Relaxed structures from a DFT study of one added water molecule (whole or as two hydroxyls) in amorphous InGaZnO4 of low density (5.53 g/cm³)

They can include metastable forms and reference structures, such as a clean host or a free molecule. Learned potentials proposed many of the starting structures, and made any amorphous part.

A periodic cell (24 Ga, 2 H, 24 In, 97 O and 24 Zn atoms), relaxed in r2SCAN:
171
Lattice="13.1285 0 0 0 13.1285 0 0 0 13.1285" pbc="T T T"
O 1.758 11.868 0.023
Ga 11.724 0.428 0.084
O 2.963 2.337 0.108
Zn 6.181 3.562 0.095
O 7.791 0.074 0.276
Zn 1.58 0.798 0.317
O 1.212 7.658 0.343
Zn 0.103 10.836 0.411
O 11.42 11.759 0.52
In 10.21 6.348 0.626
O 11.245 8.237 0.642
In 5.56 9.921 0.594
O 5.99 7.948 0.738
Ga 6.064 0.386 0.755
O 0.545 3.938 0.808
O 2.831 5.442 0.825
Zn 9.325 9.08 0.966
O 3.458 9.628 1.021
O 5.129 11.947 0.965
O 5.827 5.213 1.066
O 13.036 1.149 1.16
Zn 0.557 5.974 1.22
O 7.64 10.323 1.207
Zn 9.326 2.816 1.296
O 10.565 4.423 1.399
In 3.197 11.635 1.612
Ga 2.012 8.674 1.678
H 10.515 11.053 1.775
Zn 3.985 1.958 1.873
Ga 4.233 5.247 2.046
O 2.688 0.477 2.079
O 8.978 7.332 2.06
O 0.508 9.848 2.112
Zn 0.388 2.592 2.305
O 10.158 10.314 2.333
O 5.786 1.224 2.372
In 6.757 6.983 2.4
Zn 11.757 9.071 2.356
O 3.911 3.618 2.855
O 12.983 6.272 3.005
O 9.662 2.477 3.119
O 2.258 7.789 3.23
In 7.947 10.662 3.243
H 12.881 5.318 3.31
O 4.784 6.518 3.28
Zn 10.777 4.033 3.456
O 12.706 3.781 3.563
O 7.202 8.71 3.621
O 2.998 11.038 3.616
Zn 1.827 0.247 3.79
O 7.656 5.72 3.828
O 5.944 11.494 3.788
Ga 6.013 0.243 3.909
Zn 1.158 10.39 4.028
O 1.661 2.148 4.052
In 9.412 6.911 4.143
O 11.22 8.18 4.096
Ga 3.661 7.561 4.335
O 7.782 0.251 4.419
Ga 8.859 1.746 4.55
Ga 12.912 7.373 4.514
Ga 4.457 10.766 4.681
O 0.764 12.173 4.73
In 3.718 3.046 4.84
O 4.611 1.014 4.864
O 10.474 5.282 4.895
O 9.105 10.781 4.924
Ga 0.562 3.282 5.03
O 0.604 8.892 5.077
O 4.666 8.961 5.075
Ga 7.091 4.672 5.15
Zn 10.329 9.415 5.426
O 7.913 3.013 5.49
O 5.332 4.338 5.58
In 6.773 8.744 5.622
O 9.971 0.943 5.799
O 2.046 4.095 5.814
Zn 9.004 12.404 5.848
O 0.013 6.178 5.941
O 8.82 7.998 5.891
O 3.17 6.791 6.01
O 4.417 11.642 6.302
O 12.465 3.182 6.359
Ga 1.722 5.761 6.535
Ga 1.079 12.371 6.545
Ga 4.217 0.435 6.608
O 2.36 0.533 6.84
In 11.414 5.042 6.789
O 7.774 5.193 6.832
O 6.991 10.505 6.78
Zn 0.3 9.442 6.852
O 11.435 9.849 6.93
O 4.034 2.485 7.017
In 11.439 1.548 7.093
O 12.583 12.904 7.238
Ga 8.283 3.457 7.312
O 1.587 10.783 7.274
Ga 5.273 3.834 7.371
O 6.34 7.676 7.37
O 10.052 3.397 7.686
In 4.407 7.13 7.724
Ga 5.657 11.43 7.749
Zn 2.317 2.265 7.758
In 8.384 6.945 7.757
O 9.346 11.944 7.85
O 10.614 6.723 7.891
Zn 11.347 11.628 7.916
O 5.459 0.158 7.989
Ga 8.306 10.384 8.079
O 6.715 2.999 8.154
O 4.596 5.165 8.443
O 1.607 5.758 8.398
Zn 2.885 10.271 8.59
O 0.193 8.622 8.679
In 11.169 8.66 8.675
O 3.032 8.256 8.758
O 8.991 8.851 8.801
O 0.996 2.561 8.937
O 11.965 4.804 9.003
O 4.717 10.572 9.097
O 11.385 1.254 9.154
Zn 5.965 1.619 9.299
Ga 1.472 7.419 9.253
O 7.182 11.124 9.343
Zn 8.498 12.686 9.51
O 11.541 10.618 9.593
O 8.787 6.059 9.688
In 10.748 3.09 9.801
Ga 10.716 5.974 9.803
In 0.721 4.408 9.879
Zn 5.965 9.51 10.123
Zn 0.277 10.108 10.113
O 4.411 2.541 10.204
O 1.918 10.994 10.167
In 0.092 1.174 10.258
O 8.77 2.718 10.309
O 7.049 0.506 10.452
In 4.321 4.648 10.459
O 11.026 7.625 10.642
Zn 5.713 12.153 10.61
O 6.74 7.94 10.725
O 0.861 6.986 10.93
In 8.803 7.985 10.961
O 12.641 3.048 11.129
O 2.293 4.45 11.274
In 8.32 4.577 11.285
O 10.461 4.692 11.273
O 9.394 12.464 11.254
O 1.892 0.862 11.354
O 4.13 6.562 11.352
Ga 2.412 12.175 11.401
O 4.141 12.838 11.42
O 6.218 4.684 11.46
In 11.058 11.126 11.574
O 12.384 12.923 11.563
Ga 3.88 1.561 11.677
O 6.18 10.62 11.819
In 8.555 1.355 11.887
O 12.768 9.677 11.949
O 9.367 9.711 12.112
Zn 2.45 6.773 12.178
In 6.024 6.659 12.277
Ga 12.589 7.789 12.254
O 8.493 6.455 12.471
In 8.045 11.332 12.481
In 11.79 3.84 12.844
O 5.424 1.795 12.853
O 12.22 6.012 12.907
O 10.516 1.83 13.003
O 8.075 3.162 13.031
Ga 2.162 3.962 13.049

A periodic cell (24 Ga, 2 H, 24 In, 97 O and 24 Zn atoms), relaxed in HSE06:
171
Lattice="13.1285 0 0 0 13.1285 0 0 0 13.1285" pbc="T T T"
O 1.77 11.867 0.025
Ga 11.717 0.43 0.088
O 2.925 2.34 0.084
Zn 6.199 3.567 0.092
O 7.783 0.077 0.254
Zn 1.577 0.786 0.319
O 1.218 7.657 0.363
Zn 0.101 10.852 0.417
O 11.413 11.764 0.513
In 10.21 6.359 0.631
In 5.566 9.916 0.583
O 6.006 7.95 0.739
O 11.248 8.228 0.659
Ga 6.071 0.377 0.77
O 0.528 3.94 0.785
O 2.824 5.422 0.824
Zn 9.33 9.08 0.971
O 3.467 9.636 0.998
O 5.139 11.935 0.963
O 5.823 5.217 1.069
O 13.034 1.135 1.165
Zn 0.557 5.969 1.232
O 7.638 10.329 1.216
Zn 9.345 2.814 1.284
O 10.569 4.433 1.373
In 3.213 11.636 1.603
Ga 2.023 8.692 1.675
Zn 4.002 1.955 1.846
H 10.517 11.056 1.768
Ga 4.23 5.232 2.041
O 2.704 0.469 2.07
O 8.973 7.323 2.068
O 0.513 9.854 2.107
Zn 0.371 2.598 2.29
O 10.162 10.321 2.325
O 5.802 1.204 2.385
In 6.744 6.984 2.408
Zn 11.755 9.082 2.366
O 3.924 3.604 2.854
O 13.019 6.271 3.031
O 9.648 2.495 3.12
O 2.281 7.84 3.234
In 7.934 10.635 3.249
H 12.901 5.324 3.328
O 4.771 6.51 3.271
Zn 10.78 4.038 3.448
O 12.707 3.781 3.558
O 7.189 8.701 3.635
O 3.024 11.024 3.594
Zn 1.836 0.255 3.783
O 7.637 5.736 3.841
O 5.965 11.501 3.797
Ga 6.022 0.248 3.928
Zn 1.181 10.374 4.023
O 1.66 2.147 4.062
In 9.398 6.908 4.147
O 11.204 8.171 4.096
Ga 3.668 7.56 4.336
O 7.774 0.286 4.464
Ga 12.885 7.372 4.533
Ga 8.867 1.764 4.559
Ga 4.473 10.761 4.668
O 0.801 12.161 4.731
In 3.712 3.046 4.837
O 4.613 1.019 4.87
O 10.477 5.295 4.887
O 9.106 10.794 4.903
Ga 0.564 3.289 5.021
O 0.58 8.891 5.077
O 4.678 8.959 5.065
Ga 7.082 4.678 5.156
Zn 10.315 9.416 5.427
O 7.927 3.037 5.491
O 5.329 4.325 5.582
In 6.765 8.73 5.632
O 9.992 0.955 5.788
O 2.044 4.123 5.772
Zn 9.005 12.418 5.838
O 8.806 7.992 5.886
O 0.001 6.181 5.955
O 3.168 6.795 6.013
O 4.433 11.637 6.286
O 12.465 3.186 6.351
Ga 1.716 5.765 6.53
Ga 1.078 12.357 6.546
Ga 4.221 0.421 6.6
In 11.405 5.041 6.783
O 7.763 5.204 6.833
O 6.984 10.483 6.784
O 2.372 0.5 6.857
Zn 0.291 9.442 6.856
O 11.42 9.837 6.939
O 4.023 2.487 7.013
In 11.458 1.544 7.077
O 12.572 12.892 7.212
Ga 8.279 3.475 7.309
O 1.576 10.778 7.293
Ga 5.261 3.83 7.37
O 6.325 7.656 7.363
O 10.044 3.413 7.683
In 4.401 7.114 7.722
Ga 5.652 11.42 7.745
Zn 2.334 2.206 7.792
In 8.38 6.946 7.757
O 9.337 11.94 7.843
O 10.602 6.716 7.883
Zn 11.342 11.617 7.919
O 5.45 0.147 7.987
O 6.711 3.002 8.142
Ga 8.303 10.384 8.072
O 1.588 5.756 8.394
O 4.591 5.159 8.45
Zn 2.878 10.251 8.612
O 0.179 8.61 8.678
In 11.159 8.656 8.675
O 3.03 8.23 8.752
O 8.982 8.849 8.787
O 1.009 2.536 8.953
O 11.967 4.81 8.998
O 11.41 1.284 9.131
O 4.721 10.56 9.089
Zn 5.965 1.621 9.29
Ga 1.461 7.415 9.25
O 7.178 11.124 9.332
Zn 8.487 12.672 9.517
O 11.536 10.612 9.604
O 8.777 6.053 9.68
In 10.747 3.1 9.778
In 0.722 4.38 9.846
Ga 10.705 5.976 9.785
Zn 5.985 9.524 10.134
Zn 0.269 10.083 10.126
O 4.421 2.553 10.236
O 1.919 10.962 10.194
In 0.076 1.185 10.28
O 8.789 2.717 10.32
O 7.046 0.516 10.453
In 4.333 4.655 10.468
O 10.997 7.627 10.612
Zn 5.712 12.163 10.619
O 6.759 7.955 10.757
O 0.883 7.057 10.949
In 8.814 7.979 10.962
O 12.636 3.061 11.121
O 10.463 4.691 11.249
O 1.876 0.842 11.34
O 2.28 4.474 11.253
In 8.33 4.576 11.282
O 9.386 12.455 11.258
O 4.151 6.547 11.375
Ga 2.409 12.169 11.398
O 4.132 12.848 11.418
O 6.235 4.697 11.462
In 11.053 11.127 11.575
O 12.36 12.933 11.562
Ga 3.872 1.561 11.689
O 6.195 10.636 11.826
In 8.568 1.352 11.882
O 12.753 9.683 11.965
O 9.364 9.713 12.116
Zn 2.457 6.781 12.173
In 6.038 6.662 12.282
Ga 12.627 7.803 12.295
O 8.521 6.45 12.464
In 8.054 11.329 12.496
In 11.785 3.874 12.817
O 5.377 1.801 12.92
O 12.219 6.028 12.905
O 10.514 1.826 13.002
O 8.08 3.151 13.017
Ga 2.142 3.968 13.024

A periodic cell (24 Ga, 24 In, 96 O and 24 Zn atoms), relaxed in r2SCAN:
168
Lattice="13.1285 0 0 0 13.1285 0 0 0 13.1285" pbc="T T T"
Ga 11.717 0.387 0.027
O 2.861 2.297 0.093
Zn 6.203 3.537 0.092
O 7.769 0.057 0.268
Zn 1.577 0.684 0.291
O 1.338 7.511 0.383
Zn 0.056 10.726 0.359
O 11.433 11.704 0.42
In 10.088 6.457 0.573
In 5.648 9.893 0.639
O 0.468 4.073 0.71
O 3.006 5.327 0.701
O 6.087 7.949 0.701
O 10.813 8.436 0.73
Ga 6.053 0.353 0.778
O 13.041 1.129 1.098
O 5.924 5.181 1.135
O 5.18 11.865 1.066
Zn 0.27 6.024 1.221
O 3.542 9.497 1.186
Zn 9.353 2.855 1.268
O 10.558 4.505 1.29
O 7.919 10.367 1.393
In 3.191 11.53 1.632
Ga 2.035 8.557 1.709
Zn 3.935 1.936 1.809
Zn 9.275 9.002 1.766
O 2.701 0.386 2.033
Ga 4.273 5.15 2.004
O 0.561 9.755 2.032
O 8.779 7.032 2.133
Zn 0.25 2.635 2.166
Zn 11.969 8.636 2.275
O 5.735 1.227 2.367
In 6.669 6.952 2.43
O 12.612 6.835 2.768
O 3.941 3.565 2.858
O 9.651 2.647 3.11
O 4.67 6.536 3.181
Zn 10.856 4.23 3.339
O 12.736 3.849 3.434
O 2.123 7.648 3.402
In 7.625 10.872 3.421
O 10.413 8.783 3.529
O 7.022 8.857 3.551
O 2.877 10.943 3.635
Zn 1.746 0.294 3.703
Zn 0.967 10.454 3.933
O 5.728 11.609 3.889
Ga 5.913 0.348 3.952
O 1.665 2.179 3.978
In 9.368 7.012 4.198
O 7.372 6.154 4.257
Ga 0.415 7.264 4.261
O 7.692 0.367 4.405
Ga 3.682 7.486 4.395
Ga 8.819 1.86 4.495
O 0.659 12.23 4.629
O 9.138 11.07 4.735
In 3.702 2.994 4.833
Ga 4.288 10.761 4.769
O 4.498 1 4.908
Ga 0.538 3.327 4.899
O 10.439 5.374 4.853
O 0.171 8.967 4.879
O 4.579 8.945 5.096
Ga 7.003 4.755 5.275
Zn 10.287 9.629 5.256
O 7.883 3.117 5.463
O 5.254 4.309 5.625
In 6.701 8.658 5.577
O 0.229 6.109 5.712
O 9.892 1.066 5.782
O 2.037 3.926 5.908
O 8.783 8.147 5.92
Zn 8.931 12.541 5.871
O 3.239 6.687 6.034
O 12.444 3.233 6.248
O 4.277 11.608 6.393
Ga 0.999 12.373 6.449
Ga 1.807 5.642 6.543
Ga 4.124 0.426 6.675
In 11.439 5.084 6.69
Zn 0.184 9.441 6.712
O 6.935 10.503 6.693
O 2.256 0.54 6.779
O 11.335 9.917 6.823
In 11.425 1.607 7.027
O 7.697 5.18 6.968
O 4.002 2.421 7.074
O 1.498 10.755 7.145
O 12.502 12.927 7.109
Ga 8.269 3.44 7.32
Ga 5.232 3.761 7.408
O 6.309 7.67 7.364
Zn 2.149 2.352 7.533
O 10.05 3.429 7.643
In 8.36 6.983 7.719
O 10.614 6.74 7.787
In 4.421 7.091 7.81
Ga 5.625 11.404 7.777
Zn 11.283 11.681 7.842
O 9.279 11.962 7.815
O 5.414 0.127 7.994
Ga 8.246 10.382 7.998
O 6.702 2.916 8.129
O 1.6 5.726 8.366
Zn 2.852 10.275 8.448
O 4.575 5.111 8.472
O 0.143 8.601 8.555
In 11.113 8.708 8.55
O 2.971 8.252 8.663
O 8.963 8.874 8.745
O 0.983 2.568 8.901
O 11.977 4.822 8.912
O 4.667 10.466 9.049
O 11.409 1.266 9.084
Ga 1.428 7.413 9.145
Zn 5.926 1.566 9.293
O 7.114 11.135 9.274
O 11.573 10.646 9.484
Zn 8.482 12.635 9.54
O 8.791 6.111 9.641
In 10.749 3.089 9.734
Ga 10.698 5.977 9.674
In 0.713 4.404 9.843
Zn 0.277 10.127 9.987
Zn 5.947 9.55 10.139
O 1.917 10.998 10.064
In 0.115 1.181 10.215
O 4.426 2.502 10.254
O 8.777 2.727 10.274
O 7.054 0.521 10.465
In 4.312 4.602 10.488
O 11.072 7.623 10.498
O 6.708 7.95 10.668
O 0.875 6.931 10.832
Zn 5.824 12.174 10.793
In 8.774 8.035 10.91
O 12.629 3.06 11.086
O 2.274 4.445 11.242
In 8.314 4.58 11.223
O 10.462 4.717 11.171
O 1.917 0.794 11.314
O 4.153 6.561 11.292
O 9.428 12.545 11.253
Ga 2.429 12.105 11.363
O 6.214 4.664 11.476
In 11.079 11.124 11.474
O 4.162 12.772 11.484
O 12.409 12.925 11.496
Ga 3.839 1.511 11.687
O 9.393 9.824 11.731
Ga 12.553 7.712 11.832
O 12.778 9.574 11.843
In 8.577 1.353 11.872
O 6.326 10.614 11.899
Zn 2.511 6.715 12.2
In 6.054 6.665 12.23
O 8.436 6.46 12.371
In 8.24 11.29 12.61
In 11.724 3.9 12.747
O 12.075 6.211 12.825
O 5.352 1.775 12.919
O 10.533 1.83 12.99
O 8.091 3.152 12.994
Ga 2.119 3.951 13.017
O 1.781 11.746 13.113

A periodic cell (24 Ga, 2 H, 24 In, 97 O and 24 Zn atoms), relaxed in r2SCAN:
171
Lattice="13.1285 0 0 0 13.1285 0 0 0 13.1285" pbc="T T T"
O 7.712 0.203 0.131
Zn 6.202 3.615 0.143
O 1.574 12.065 0.067
Zn 0.005 10.77 0.305
O 11.178 11.606 0.326
O 1.446 7.553 0.356
O 3.142 5.217 0.549
In 5.619 9.971 0.537
O 0.472 4.295 0.567
In 10.031 6.575 0.714
O 6.04 8.021 0.724
Ga 6.05 0.466 0.781
Zn 1.32 0.887 0.829
O 3.489 9.774 0.836
Zn 9.84 10.072 0.75
O 10.766 8.522 1.067
O 7.993 10.61 1.148
O 5.269 11.949 1.099
O 12.64 1.039 1.217
O 5.933 5.243 1.177
Zn 0.37 6.137 1.164
Zn 9.431 2.931 1.252
O 10.651 4.547 1.314
Ga 2.124 8.746 1.545
In 3.228 11.748 1.47
Zn 3.999 2.005 1.785
Ga 4.247 5.143 2.015
O 0.54 9.82 1.965
O 2.735 0.538 2.156
O 8.763 6.585 2.321
Zn 12.124 8.605 2.346
O 5.847 1.289 2.412
In 6.691 6.966 2.431
Zn 11.845 1.722 2.842
O 9.88 2.142 2.92
O 3.889 3.56 2.876
O 12.701 6.616 2.865
Zn 11.534 4.796 3.145
O 4.626 6.543 3.163
In 7.779 10.774 3.212
O 2.354 8.314 3.287
O 12.729 3.333 3.4
O 7.191 8.826 3.478
O 3.097 11.222 3.541
O 5.973 11.627 3.856
Zn 2.275 0.095 4.032
O 12.003 0.107 4.021
Ga 6.02 0.369 3.976
Zn 1.383 10.22 3.973
O 11.075 8.275 4.119
In 9.34 6.937 4.264
Ga 3.649 7.599 4.313
H 12.808 12.761 4.409
Ga 8.977 1.874 4.47
O 7.195 6.356 4.472
O 9.301 11.053 4.543
O 7.744 0.476 4.583
Ga 12.702 7.383 4.587
H 11.319 0.207 4.72
Ga 4.504 10.802 4.661
O 1.866 1.817 4.755
O 10.613 5.386 4.781
O 4.518 0.935 4.904
In 3.626 3.011 4.914
Ga 0.626 3.158 4.888
O 1.014 12.02 4.93
O 0.5 8.897 5.046
O 4.707 8.99 4.978
O 8.095 3.249 5.343
O 1.993 4.368 5.324
Ga 6.994 4.785 5.288
Zn 10.269 9.598 5.303
In 6.734 8.559 5.499
O 5.288 4.215 5.623
O 10.099 0.997 5.698
Zn 8.933 12.499 5.768
O 8.815 8.176 5.946
O 13.084 6.289 6.011
O 3.174 6.869 5.991
O 12.524 3.274 6.263
O 4.37 11.568 6.323
Ga 1.702 5.792 6.399
O 7.001 10.456 6.605
Ga 4.21 0.415 6.685
In 11.429 5.04 6.716
Zn 0.301 9.47 6.797
O 11.403 9.916 6.812
Ga 1.166 12.368 6.754
O 7.703 5.178 6.988
In 11.546 1.662 7.06
O 3.95 2.409 7.161
O 12.588 12.969 7.153
Ga 8.307 3.448 7.273
O 2.538 0.231 7.447
Ga 5.229 3.711 7.408
O 6.293 7.714 7.387
O 10.073 3.405 7.639
In 4.393 7.058 7.744
O 1.357 10.782 7.681
Ga 5.714 11.384 7.676
Zn 11.313 11.695 7.744
O 9.299 11.953 7.691
O 10.538 6.702 7.8
In 8.316 6.992 7.765
O 5.612 0.116 7.887
Ga 8.322 10.332 7.894
O 6.744 2.858 8.035
O 1.677 5.745 8.277
O 4.663 5.105 8.464
In 11.146 8.663 8.487
Zn 2.689 1.823 8.627
O 0.145 8.526 8.596
O 3.051 8.267 8.738
Zn 2.912 10.284 8.733
O 0.951 2.53 8.769
O 9.011 8.87 8.757
O 11.962 4.83 8.931
O 11.322 1.267 9.103
Ga 1.486 7.391 9.144
Zn 5.995 1.549 9.236
O 4.727 10.746 9.163
O 7.213 11.038 9.19
O 11.606 10.652 9.391
Zn 8.377 12.653 9.393
In 0.749 4.354 9.697
Ga 10.679 5.99 9.675
O 8.762 6.132 9.693
In 10.718 3.111 9.768
Zn 0.327 10.183 9.85
O 4.318 2.411 10.138
Zn 6.011 9.567 10.065
In 0.032 1.199 10.17
O 8.694 2.817 10.235
O 6.926 0.414 10.462
In 4.329 4.618 10.468
O 11.05 7.656 10.475
O 2.012 10.715 10.461
O 2.016 0.73 10.643
Zn 5.442 12.166 10.592
O 6.729 7.991 10.693
O 0.894 6.92 10.834
In 8.793 8.061 10.918
O 12.616 3.078 11.06
O 2.309 4.382 11.125
O 9.392 12.596 11.077
O 10.458 4.751 11.189
O 4.174 6.592 11.239
In 8.312 4.658 11.289
In 11.044 11.184 11.291
Ga 2.269 12.192 11.434
O 6.192 4.685 11.496
O 12.395 12.902 11.513
Ga 3.701 1.513 11.678
Ga 12.565 7.76 11.746
In 8.54 1.452 11.797
O 12.678 9.626 11.83
O 9.36 9.888 11.836
O 6.161 10.686 11.77
O 4.04 12.797 11.759
Zn 2.548 6.712 12.163
In 6.022 6.716 12.255
In 7.999 11.501 12.274
O 8.439 6.55 12.43
In 11.791 4.032 12.73
O 10.43 1.829 12.846
Ga 2.063 3.933 12.934
O 11.987 6.431 12.894
O 2.541 2.16 13.047
O 8.09 3.243 13.025
Ga 11.534 0.353 13.079
O 5.152 1.926 13.058

A periodic cell (24 Ga, 2 H, 24 In, 97 O and 24 Zn atoms), relaxed in HSE06:
171
Lattice="13.1285 0 0 0 13.1285 0 0 0 13.1285" pbc="T T T"
O 1.6 12.065 0.042
O 7.677 0.191 0.103
Zn 6.218 3.626 0.152
Zn 0.019 10.775 0.294
O 11.195 11.589 0.315
O 1.489 7.534 0.384
O 3.17 5.181 0.55
In 5.577 9.964 0.505
O 0.488 4.316 0.557
In 10.019 6.586 0.73
O 6.049 8.034 0.723
Zn 9.864 10.071 0.747
Ga 6.038 0.452 0.786
Zn 1.322 0.887 0.799
O 3.477 9.786 0.835
O 10.765 8.509 1.08
O 5.25 11.934 1.081
O 12.645 1.001 1.224
Zn 9.466 2.921 1.226
O 5.944 5.248 1.203
Zn 0.395 6.147 1.184
O 8.03 10.623 1.164
O 10.663 4.564 1.289
In 3.222 11.753 1.476
Ga 2.127 8.751 1.555
Zn 4.025 1.996 1.833
Ga 4.257 5.138 2.025
O 0.54 9.813 1.953
O 2.731 0.542 2.141
O 8.756 6.606 2.329
O 5.858 1.259 2.421
In 6.685 6.972 2.437
Zn 12.121 8.596 2.357
Zn 11.846 1.71 2.837
O 9.886 2.17 2.931
O 3.911 3.563 2.902
O 12.706 6.614 2.875
Zn 11.54 4.781 3.146
O 4.613 6.556 3.157
In 7.772 10.749 3.209
O 2.375 8.357 3.298
O 12.734 3.319 3.411
O 7.161 8.822 3.492
O 3.101 11.241 3.542
O 5.989 11.631 3.855
Zn 2.229 0.098 4.008
O 11.97 0.086 4.013
Ga 6.044 0.371 3.996
Zn 1.374 10.212 3.97
O 11.056 8.25 4.123
In 9.328 6.909 4.273
Ga 3.654 7.612 4.317
H 12.773 12.738 4.391
Ga 8.99 1.887 4.477
O 7.193 6.33 4.458
O 9.279 11.032 4.543
O 7.761 0.492 4.596
Ga 12.677 7.366 4.597
H 11.309 0.221 4.723
O 1.883 1.824 4.745
Ga 4.512 10.81 4.65
O 10.621 5.385 4.786
O 4.569 0.973 4.932
In 3.633 3.011 4.93
Ga 0.632 3.151 4.895
O 0.982 12.015 4.901
O 0.475 8.882 5.037
O 4.708 9.001 4.986
O 1.996 4.352 5.347
Ga 6.984 4.778 5.298
Zn 10.256 9.578 5.301
O 8.095 3.253 5.351
In 6.729 8.56 5.508
O 5.283 4.211 5.649
O 10.116 1.005 5.7
Zn 8.954 12.501 5.754
O 8.798 8.15 5.938
O 13.08 6.268 6.005
O 3.171 6.864 5.987
O 12.521 3.26 6.264
O 4.393 11.586 6.305
Ga 1.698 5.788 6.396
O 6.99 10.435 6.63
Ga 4.215 0.417 6.684
In 11.43 5.026 6.718
Ga 1.151 12.353 6.726
Zn 0.286 9.463 6.791
O 11.387 9.899 6.819
O 7.715 5.185 6.983
In 11.555 1.654 7.068
O 12.578 12.957 7.142
O 3.947 2.407 7.193
Ga 8.308 3.458 7.271
O 2.52 0.236 7.382
Ga 5.218 3.713 7.429
O 6.284 7.686 7.371
O 10.071 3.409 7.644
O 1.384 10.768 7.624
In 4.388 7.048 7.731
Ga 5.703 11.38 7.675
Zn 11.311 11.679 7.75
O 9.295 11.946 7.689
O 10.539 6.7 7.797
In 8.313 6.992 7.763
O 5.581 0.107 7.921
Ga 8.316 10.338 7.907
O 6.746 2.874 8.037
O 1.655 5.748 8.272
O 4.652 5.112 8.477
In 11.139 8.661 8.488
Zn 2.642 1.787 8.599
O 0.138 8.529 8.598
O 3.05 8.242 8.727
O 9.008 8.867 8.748
Zn 2.906 10.265 8.725
O 0.932 2.535 8.787
O 11.962 4.834 8.932
O 11.343 1.293 9.105
Ga 1.478 7.391 9.136
O 4.73 10.723 9.149
Zn 5.988 1.571 9.239
O 7.211 11.045 9.198
O 11.599 10.643 9.403
Zn 8.377 12.653 9.398
In 0.751 4.353 9.685
Ga 10.668 5.994 9.656
O 8.757 6.141 9.689
In 10.723 3.122 9.766
Zn 0.314 10.155 9.887
Zn 6.019 9.572 10.073
In 0.024 1.22 10.205
O 4.348 2.455 10.185
O 8.719 2.822 10.258
O 6.941 0.438 10.447
O 2.006 10.729 10.439
In 4.341 4.639 10.483
O 11.047 7.653 10.462
O 2.008 0.72 10.592
Zn 5.469 12.174 10.57
O 6.746 8.005 10.718
O 0.9 6.957 10.835
In 8.8 8.058 10.919
O 12.605 3.104 11.072
O 2.301 4.434 11.118
O 9.377 12.573 11.086
O 10.457 4.767 11.171
In 8.32 4.657 11.295
O 4.197 6.597 11.261
In 11.032 11.192 11.288
Ga 2.286 12.204 11.405
O 6.208 4.711 11.51
O 12.378 12.912 11.514
Ga 3.726 1.529 11.687
Ga 12.554 7.762 11.726
O 4.049 12.818 11.712
In 8.536 1.442 11.799
O 12.676 9.619 11.825
O 9.364 9.881 11.836
O 6.167 10.696 11.775
Zn 2.551 6.704 12.153
In 6.039 6.728 12.26
In 8.005 11.483 12.297
O 8.465 6.551 12.425
In 11.822 4.155 12.699
O 10.385 1.763 12.871
Ga 2.071 3.936 12.919
O 11.989 6.448 12.893
O 2.507 2.159 12.988
O 8.094 3.24 13.015
Ga 11.527 0.338 13.091
O 5.131 1.93 13.102
